Relaxed structures: SnS on Bi2Te3

In the stack, the two sheets are strained by up to about 3% to share a cell.

The stack (Bi24S24Sn24Te36), relaxed in r2SCAN+rVV10:
108
Lattice="11.7321 0 0 3.6393 17.2806 0 0 0 27.8879" pbc="T T F"
Te 0.003 0.021 7.032
Te 4.217 1.463 7.03
Te 8.43 2.908 7.03
Te 12.642 4.342 7.033
Te 5.124 5.786 7.032
Te 9.337 7.227 7.033
Te 13.551 8.662 7.035
Te 6.035 10.104 7.034
Te 10.25 11.543 7.032
Te 14.464 12.982 7.033
Te 6.947 14.422 7.031
Te 11.163 15.864 7.03
Bi 9.229 0.483 8.732
Bi 1.711 1.935 8.733
Bi 5.924 3.362 8.732
Bi 10.137 4.798 8.733
Bi 2.622 6.251 8.735
Bi 6.834 7.681 8.725
Bi 11.047 9.127 8.73
Bi 3.528 10.571 8.733
Bi 7.74 12.01 8.724
Bi 11.958 13.453 8.73
Bi 4.436 14.895 8.731
Bi 8.65 16.33 8.731
Te 6.717 0.969 10.775
Te 10.936 2.411 10.774
Te 3.412 3.831 10.78
Te 7.625 5.276 10.779
Te 11.845 6.725 10.791
Te 4.311 8.151 10.783
Te 8.534 9.597 10.783
Te 12.756 11.042 10.781
Te 5.24 12.476 10.78
Te 9.447 13.931 10.78
Te 13.668 15.369 10.763
Te 6.16 16.795 10.777
Bi 0.011 -0.002 12.827
Bi 4.209 1.439 12.838
Bi 8.433 2.884 12.829
Bi 0.909 4.314 12.841
Bi 5.115 5.751 12.838
Bi 9.327 7.194 12.817
Bi 1.821 8.629 12.839
Bi 6.022 10.068 12.83
Bi 10.24 11.51 12.789
Bi 2.743 12.954 12.823
Bi 6.937 14.398 12.829
Bi 11.167 15.841 12.798
Te 9.254 0.46 14.529
Te 10.133 4.781 14.547
Te 6.817 7.646 14.544
Te 11.018 9.107 14.52
Te 7.734 11.953 14.524
Te 11.958 13.428 14.499
Te 4.431 14.877 14.55
Te 8.665 16.285 14.53
Te 1.703 1.896 14.556
Te 5.924 3.338 14.55
Te 2.616 6.22 14.561
Te 3.524 10.56 14.556
Sn 4.166 4.286 17.904
Sn 8.074 4.292 17.893
Sn 12.004 4.285 17.901
Sn 4.108 8.594 17.904
Sn 8.025 8.624 17.908
Sn 4.035 12.919 17.904
Sn 7.949 12.954 17.945
Sn 3.966 17.243 17.884
Sn 7.867 17.265 17.932
Sn 11.762 17.257 17.949
Sn 11.947 8.609 17.965
Sn 11.854 12.937 18.006
S 10.03 2.531 18.312
S 6.063 6.85 18.339
S 9.973 6.844 18.315
S 5.993 11.164 18.318
S 9.898 11.153 18.321
S 13.813 11.155 18.332
S 5.921 15.482 18.328
S 9.819 15.477 18.335
S 13.734 15.494 18.312
S 2.218 2.523 18.357
S 6.121 2.527 18.352
S 2.16 6.827 18.358
S 0.295 0.377 20.441
S 8.045 4.693 20.448
S 4.202 0.368 20.493
S 8.116 0.367 20.504
S 4.14 4.69 20.459
S 11.954 4.694 20.454
S 4.068 9.011 20.45
S 7.976 9.007 20.47
S 11.887 9.009 20.519
S 3.998 13.332 20.454
S 7.906 13.324 20.511
S 11.823 13.331 20.559
Sn 2.245 2.124 20.907
Sn 6.159 2.133 20.904
Sn 10.076 2.134 20.875
Sn 2.187 6.44 20.903
Sn 6.091 6.449 20.892
Sn 10.001 6.448 20.876
Sn 6.024 10.772 20.877
Sn 9.923 10.769 20.884
Sn 13.853 10.77 20.891
Sn 5.952 15.091 20.888
Sn 9.857 15.099 20.897
Sn 13.784 15.102 20.879
